Relaxed point defects in SnO2F4K3Tl (Aea2)

Each is one defect in a periodic cell, named by the atoms that it adds and removes. Nearby atoms may have rearranged, and its site needn't be the most stable one. Unless it was free, the lattice is the bulk crystal's, which may come from another functional.

One interstitial H atom (F32HK24O16Sn8Tl8, charge +1), loosely relaxed in r2SCAN+rVV10:
89
Lattice="-11.1491 0 0 0 -11.1491 0 0 2.7873 12.3488" pbc="T T T"
Sn -5.62 -11.137 0.016
H -8.663 -10.863 0.005
O -6.708 -9.456 0.004
O -1.088 -9.512 0.025
Sn -2.782 -8.379 0.017
Sn -8.316 -8.305 0.004
O -10.011 -7.284 0.016
O -4.413 -7.195 0.044
O -1.619 -6.754 0.035
O -7.226 -6.653 0.031
Sn -11.144 -5.59 0.016
Sn -5.581 -5.546 0.02
O -9.514 -4.429 0.049
O -3.949 -4.426 0.031
O -1.181 -3.958 0.048
Sn -8.386 -2.756 0.016
Sn -2.831 -2.793 0.022
O -10.068 -1.667 0.008
O -1.723 -1.146 0.039
Sn -0.069 -0.059 0.011
O -3.944 -10.009 0.051
O -6.728 -3.869 0.055
O -4.507 -1.646 0.054
F -8.391 -8.42 2.083
F -2.765 -8.395 2.117
F -11.121 -5.602 2.117
F -5.583 -5.553 2.125
Tl -2.785 -5.588 2.146
F -2.832 -2.791 2.127
F -8.386 -2.716 2.125
F -11.097 0.015 2.094
F -5.658 0.003 2.124
Tl -5.545 -8.34 2.167
Tl -0.023 -8.347 2.228
Tl -8.357 -5.536 2.181
Tl -5.58 -2.795 2.221
Tl -0.038 -2.823 2.172
Tl -2.835 -0.017 2.182
Tl -8.339 -0.034 2.536
K -8.332 -8.291 4.848
K -2.78 -8.365 4.899
K -5.536 -5.588 4.905
K -0.007 -5.585 4.905
K -8.345 -2.866 4.931
K -2.765 -2.814 4.908
K -5.489 -0.009 4.934
K -0.051 -0.021 4.921
F -11.146 -8.378 5.023
F -5.544 -8.374 5.021
F -8.348 -5.575 5.035
F -2.774 -5.585 5.044
F -11.126 -2.795 5.04
F -5.558 -2.793 5.049
F -8.314 -0.043 5.048
F -2.765 -0.01 5.052
F -8.361 -8.361 7.46
K -0.034 -8.355 7.541
K -5.545 -8.347 7.537
F -2.791 -8.358 7.596
F -11.14 -5.576 7.591
F -5.573 -5.571 7.599
K -2.782 -5.558 7.562
K -8.352 -5.546 7.551
F -8.36 -2.787 7.599
K -5.557 -2.776 7.566
F -2.779 -2.78 7.611
K -0.007 -2.781 7.561
F -11.145 0.006 7.6
K -8.363 -0.022 7.553
F -5.577 0.015 7.601
K -2.784 0.003 7.574
K -8.341 -8.383 9.959
F -5.608 -8.357 10.233
K -2.833 -8.373 10.201
F -0.006 -8.367 10.242
F -8.367 -5.578 10.237
K -5.542 -5.552 10.203
F -2.779 -5.6 10.245
K -0.02 -5.57 10.182
F -11.137 -2.799 10.244
K -8.367 -2.754 10.199
F -5.591 -2.764 10.244
K -2.789 -2.799 10.234
F -8.379 0.022 10.234
K -5.584 -0.007 10.197
F -2.825 0.007 10.247
K -0.038 -0.034 10.206
O -9.381 -7.355 12.284
O -7.402 1.814 12.332

One interstitial H atom (F32HK24O16Sn8Tl8, charge -1), loosely relaxed in r2SCAN+rVV10:
89
Lattice="-11.1491 0 0 0 -11.1491 0 0 2.7873 12.3488" pbc="T T T"
O -9.515 -9.994 0.049
O -3.94 -9.998 0.035
O -1.149 -9.541 0.048
Sn -2.773 -8.373 0.019
Sn -8.352 -8.348 0.009
Sn -11.135 -5.58 0.013
Sn -5.592 -5.588 0.003
O -3.947 -4.424 0.034
Sn -8.361 -2.807 0.007
Sn -2.764 -2.8 0.019
O -4.401 -1.641 0.034
Sn -11.137 -0.032 0.022
Sn -5.565 -0.017 0.015
O -6.736 -9.548 0.08
O -4.392 -7.203 0.076
O -9.504 -4.438 0.099
Tl -11.098 -8.385 2.128
F -8.328 -8.373 2.098
Tl -5.57 -8.364 2.145
F -2.747 -8.378 2.125
F -0.071 -5.686 2.089
F -5.549 -5.602 2.094
Tl -2.792 -5.582 2.097
Tl -5.565 -2.833 2.123
F -2.824 -2.807 2.115
F -8.272 -2.709 2.085
F -11.115 0.008 2.119
Tl -8.346 0.012 2.101
F -5.544 -0.036 2.122
Tl -2.75 -0.03 2.123
Tl -11.089 -2.858 2.43
Tl -8.443 -5.482 2.473
H -9.771 -4.175 3.53
K -8.311 -8.426 4.869
K -2.787 -8.364 4.872
K -5.519 -5.606 4.874
K -0.103 -5.632 4.921
K -8.298 -2.691 4.917
K -2.868 -2.743 4.87
K -5.58 0.002 4.87
K -0.042 0.079 4.876
F -2.855 0.054 5.046
F -5.516 -8.407 5.06
F -0.015 -8.349 5.066
F -2.812 -5.57 5.068
F -5.592 -2.768 5.063
F -0.252 -2.53 5.132
F -8.371 0.013 5.061
F -8.129 -5.82 5.152
F -8.362 -8.377 7.606
K -11.134 -8.332 7.574
K -5.59 -8.33 7.567
F -2.778 -8.341 7.593
K -8.356 -5.562 7.596
F -5.553 -5.557 7.63
K -2.806 -5.543 7.581
F -0.01 -5.546 7.606
F -8.382 -2.778 7.596
K -5.585 -2.776 7.573
F -2.823 -2.772 7.604
K -0.024 -2.76 7.584
K -8.385 0.021 7.568
F -5.596 0.016 7.593
K -2.796 0.019 7.557
F -0.016 0.052 7.607
K -8.381 -8.38 10.23
K -2.798 -8.362 10.213
F -11.143 -8.341 10.221
F -5.556 -8.345 10.225
F -8.405 -5.657 10.214
F -2.809 -5.598 10.23
K -0.02 -5.585 10.231
F -11.121 -2.767 10.216
K -8.392 -2.773 10.212
F -5.505 -2.756 10.203
K -2.779 -2.78 10.226
F -8.385 -0.038 10.21
K -5.562 0.004 10.223
F -2.805 -0.009 10.214
K -0.026 0.01 10.225
K -5.597 -5.567 10.271
O -7.132 -4.021 12.109
O -9.999 -4.437 12.328
O -1.615 -3.965 12.303
O -6.716 -1.155 12.328
O -1.165 -1.191 12.331
O -9.963 1.158 12.314
O -7.187 1.612 12.307
O -1.639 1.635 12.292

One interstitial H atom (F32HK24O16Sn8Tl8, atomic moments summing to 0.7 μB), loosely relaxed in r2SCAN+rVV10:
89
Lattice="-11.1491 0 0 0 -11.1491 0 0 2.7873 12.3488" pbc="T T T"
O -3.925 -10.006 0.047
O -1.139 -9.529 0.032
Sn -8.347 -8.367 0.023
Sn -2.774 -8.371 0.01
O -9.988 -7.23 0.013
O -7.208 -6.723 0.017
Sn -11.142 -5.604 0.015
Sn -5.566 -5.583 0.024
O -3.923 -4.433 0.048
O -6.703 -3.941 0.018
Sn -8.331 -2.79 0.018
Sn -2.769 -2.798 0.029
O -4.401 -1.642 0.04
Sn -11.134 -0.013 0.028
Sn -5.561 -0.009 0.01
O -9.497 -10.011 0.051
O -6.708 -9.514 0.054
O -4.417 -7.221 0.06
O -9.507 -4.427 0.114
O -1.12 -3.946 0.091
O -9.986 -1.661 0.093
F -2.736 -8.363 2.116
F -8.333 -8.329 2.13
F -0.086 -5.74 2.101
F -5.608 -5.59 2.131
Tl -11.079 -2.855 2.125
F -2.711 -2.792 2.135
F -8.202 -2.699 2.105
F -11.146 -0.068 2.135
F -5.574 -0.037 2.117
Tl -11.111 -8.425 2.184
Tl -5.549 -8.382 2.164
Tl -8.384 -5.551 2.204
Tl -2.797 -5.594 2.157
Tl -5.511 -2.818 2.182
Tl -8.344 0.012 2.159
Tl -2.782 -0.006 2.157
H -9.859 -4.087 3.083
K -8.359 -8.373 4.903
K -2.802 -8.363 4.892
K -5.575 -5.585 4.903
K -0.034 -5.58 4.91
K -8.381 -2.773 4.915
K -2.817 -2.78 4.901
K -5.597 -0.002 4.897
K -0.032 0.007 4.904
F -5.584 -8.362 5.05
F -0.028 -8.339 5.049
F -2.81 -5.563 5.045
F -5.621 -2.774 5.048
F -8.399 0.001 5.05
F -2.832 0.021 5.046
F -8.324 -5.618 5.055
F -0.094 -2.715 5.054
F -8.376 -8.352 7.601
K -5.582 -8.338 7.562
F -2.795 -8.345 7.602
K -0.011 -8.34 7.567
K -8.37 -5.552 7.567
F -5.589 -5.555 7.61
K -2.805 -5.553 7.562
F -0.017 -5.552 7.607
F -8.39 -2.773 7.616
K -5.601 -2.767 7.566
F -2.819 -2.77 7.602
K -0.024 -2.759 7.57
K -8.386 0.019 7.568
F -5.6 0.016 7.608
K -2.805 0.023 7.565
F -0.026 0.027 7.621
F -11.105 -8.373 10.244
K -8.35 -8.351 10.207
K -2.77 -8.372 10.22
F -5.535 -8.346 10.226
F -8.347 -5.59 10.237
K -5.567 -5.577 10.23
F -2.805 -5.603 10.225
K -0.001 -5.584 10.223
F -11.119 -2.757 10.238
K -8.362 -2.79 10.237
F -5.557 -2.792 10.238
K -2.804 -2.793 10.207
K -11.148 0.001 10.245
F -8.39 -0.024 10.24
K -5.56 0.002 10.224
F -2.768 -0.033 10.244
O -1.639 -3.947 12.29
O -7.198 1.641 12.296
O -1.616 1.621 12.339
